Relaxed point defects in ZrTi3N4 (Cmmm)

Each is one defect in a periodic cell, named by the atoms that it adds and removes. Nearby atoms may have rearranged, and its site needn't be the most stable one. Unless it was free, the lattice is the bulk crystal's, which may come from another functional.

One interstitial He atom (HeN8Ti6Zr2), relaxed in r2SCAN with the lattice free:
17
Lattice="-6.1662 0 0 3.0831 -4.3726 -3.1411 -3.0831 -4.3726 3.1414" pbc="T T T"
Ti 0.003 -4.3 -3.046
N -1.486 -4.386 -1.581
N 1.493 -4.386 -1.581
Ti -1.363 -2.269 -1.58
Ti 1.37 -2.269 -1.58
N 0.003 -6.567 -0.176
Ti 0.003 -4.299 -0.115
N -3.08 -6.6 -0.048
Zr -3.08 -4.366 -0.004
N -6.163 -2.227 0.029
N -3.08 -2.194 0.154
He -6.163 -5.649 1.559
N -7.689 -4.317 1.561
N -4.637 -4.317 1.561
Ti -4.621 -2.188 1.561
Ti -1.538 -2.188 1.561
Zr -3.08 -4.366 3.125
